Relaxed structures from a DFT study of a vacancy of O at the 180° domain wall on (010) in polar orthorhombic (Pca21) HfO2

They can include metastable forms and reference structures, such as a clean host or a free molecule. Learned potentials proposed many of the starting structures, and made any amorphous part.

The defect with the wall at one place (Hf72O143, charge +2), relaxed in r2SCAN+rVV10:
215
Lattice="5.0433 5.2312 0 -5.0433 5.2312 0 -0.0006 0.0002 45.3435" pbc="T T T"
O -1.306 1.54 0.01
O 1.211 3.77 0.013
O -1.313 4.072 -0.004
O 3.731 4.072 -0.004
O -3.825 6.303 0.002
O 1.218 6.303 0.002
O -1.306 6.771 0.01
O 1.211 9.002 0.013
Hf 0.032 2.517 1.22
Hf -2.497 5.312 1.217
Hf 2.546 5.312 1.217
Hf 0.032 7.748 1.22
O 1.753 1.876 2.24
O -0.766 5.939 2.236
O 4.277 5.939 2.236
O 1.753 7.107 2.24
O -0.839 3.354 2.84
O -3.359 4.461 2.839
O 1.684 4.461 2.839
O -0.839 8.586 2.84
Hf -2.574 2.753 3.881
Hf 2.469 2.753 3.881
Hf -0.053 5.061 3.877
Hf -0.053 10.293 3.877
O -1.308 1.388 4.872
O -3.829 6.422 4.873
O 1.214 6.422 4.873
O -1.308 6.62 4.873
O 1.227 3.813 5.255
O -1.294 3.998 5.255
O 3.749 3.998 5.255
O 1.227 9.044 5.255
Hf -0.041 2.431 6.212
Hf -2.563 5.376 6.213
Hf 2.48 5.376 6.213
Hf -0.041 7.662 6.212
O 1.781 1.9 7.216
O -0.74 5.904 7.216
O 4.303 5.904 7.215
O 1.781 7.131 7.216
O -0.731 3.278 7.937
O -3.252 4.523 7.938
O 1.791 4.524 7.938
O -0.731 8.509 7.938
Hf -2.563 2.763 8.886
Hf 2.481 2.763 8.887
Hf -0.041 5.036 8.885
Hf -0.042 10.267 8.885
O -3.836 6.436 9.881
O 1.206 6.436 9.88
O -1.315 6.591 9.883
O 3.728 6.59 9.881
O 1.231 3.815 10.292
O -1.29 3.98 10.291
O 3.753 3.98 10.292
O 1.231 9.048 10.291
Hf -0.046 2.42 11.206
Hf -2.566 5.372 11.207
Hf 2.477 5.373 11.21
Hf -0.043 7.652 11.209
O 1.775 1.886 12.238
O -0.741 5.901 12.235
O 4.303 5.899 12.234
O 1.785 7.124 12.23
O -0.711 3.264 12.957
O -3.232 4.523 12.962
O 1.81 4.522 12.961
O -0.709 8.499 12.961
Hf -2.545 2.757 13.886
Hf 2.495 2.757 13.881
Hf -0.028 5.027 13.884
Hf -0.018 10.264 13.881
O -1.304 1.357 14.908
O -3.82 6.423 14.927
O 1.212 6.429 14.894
O -1.315 6.591 14.905
O 1.257 3.791 15.315
O -1.27 3.986 15.302
O 3.779 3.982 15.302
O 1.258 9.034 15.318
Hf -0.032 2.409 16.224
Hf -2.552 5.359 16.223
Hf 2.496 5.356 16.202
Hf -0.041 7.656 16.199
O -0.758 5.931 17.257
O 4.283 5.904 17.289
O 1.733 7.079 17.254
O 1.726 1.833 17.363
O -0.73 3.285 17.926
O -3.215 4.526 17.998
O 1.834 4.495 17.95
O -0.684 8.53 17.978
Hf -2.545 2.709 18.847
Hf 0.041 5.041 18.84
Hf 2.572 2.753 18.917
Hf 0.031 10.276 18.923
O -1.287 1.385 19.907
O -1.267 6.584 19.943
O 1.248 6.344 19.977
O -1.221 3.977 20.214
O 1.287 3.717 20.3
O 3.819 4.026 20.323
O -3.79 6.379 20.294
O 1.298 8.924 20.288
Hf -0.146 2.491 21.197
Hf -2.442 5.176 21.244
Hf 2.51 5.335 21.299
Hf -0.031 7.662 21.297
O -0.768 0.811 22.328
O -1.001 6.086 22.418
O 1.678 7.02 22.371
O -0.902 3.44 22.827
O 1.651 4.251 22.851
O -3.362 4.57 22.904
O -0.803 8.64 22.943
Hf -2.565 2.794 23.99
Hf -0.023 5.115 23.993
Hf -0.017 10.367 23.987
Hf 2.615 2.883 24.164
O -3.717 6.524 24.796
O -1.241 1.495 24.96
O 1.292 6.434 24.958
O -1.194 6.715 25.031
O 1.237 3.893 25.347
O -1.287 4.1 25.26
O 3.752 4.094 25.34
O 1.228 9.092 25.3
Hf -0.033 2.531 26.373
Hf -2.533 5.424 26.372
Hf 2.491 5.437 26.414
Hf 0.02 7.743 26.425
O 1.733 1.922 27.296
O 4.27 6.018 27.343
O -0.805 6.012 27.389
O 1.736 7.138 27.381
O -0.823 3.406 27.938
O -3.339 4.527 27.933
O 1.715 4.532 27.98
O -0.82 8.63 27.96
Hf 2.509 2.736 29.041
Hf -0.013 10.403 29.045
Hf -2.517 2.755 29.068
Hf -0.005 5.181 29.068
O -1.219 1.53 30.134
O -3.74 6.379 30.117
O -1.231 6.763 30.15
O 1.123 3.688 30.217
O -1.396 4.218 30.217
O 3.642 4.209 30.212
O 1.293 6.392 30.166
O 1.125 8.937 30.208
Hf -0.185 2.732 31.503
Hf -2.71 5.185 31.496
Hf 2.341 5.164 31.499
Hf -0.175 7.962 31.492
O -1.869 3.411 32.468
O 3.186 3.407 32.476
O 0.66 4.487 32.476
O 0.659 9.724 32.468
O 0.848 1.804 32.959
O -1.684 6.082 32.976
O 3.364 6.092 32.964
O 0.832 7.045 32.977
Hf -0.051 0.171 34.131
Hf -0.05 5.405 34.134
Hf -2.568 7.72 34.131
Hf 2.47 7.722 34.13
O 1.174 3.821 35.077
O -1.348 4.067 35.077
O 3.696 4.068 35.078
O 1.173 9.055 35.076
O -1.314 1.43 35.434
O -3.836 6.46 35.434
O 1.209 6.461 35.44
O -1.314 6.661 35.44
Hf -0.072 2.799 36.476
Hf -2.594 5.087 36.475
Hf 2.449 5.086 36.476
Hf -0.071 8.031 36.478
O -1.888 3.326 37.423
O 3.157 3.326 37.425
O 0.635 4.557 37.424
O 0.636 9.789 37.424
O 0.661 1.926 38.123
O -1.861 5.954 38.124
O 3.183 5.955 38.123
O 0.66 7.158 38.125
Hf -0.056 0.177 39.147
Hf -0.056 5.408 39.147
Hf -2.577 7.7 39.145
Hf 2.466 7.701 39.145
O 1.193 3.84 40.101
O -1.328 4.034 40.101
O 3.715 4.034 40.101
O 1.193 9.072 40.101
O -1.31 1.422 40.478
O -3.831 6.452 40.478
O 1.212 6.452 40.478
O -1.31 6.653 40.478
Hf -0.046 2.78 41.484
Hf -2.568 5.09 41.481
Hf 2.476 5.09 41.481
Hf -0.046 8.011 41.484
O -1.784 3.38 42.515
O -4.304 4.489 42.515
O 0.74 4.489 42.515
O -1.784 8.611 42.515
O 0.675 1.902 43.118
O -1.844 5.968 43.114
O 3.199 5.968 43.114
O 0.675 7.133 43.118
Hf 2.404 2.531 44.145
Hf -0.124 5.325 44.142
Hf 4.919 5.325 44.142
Hf 2.404 7.762 44.144
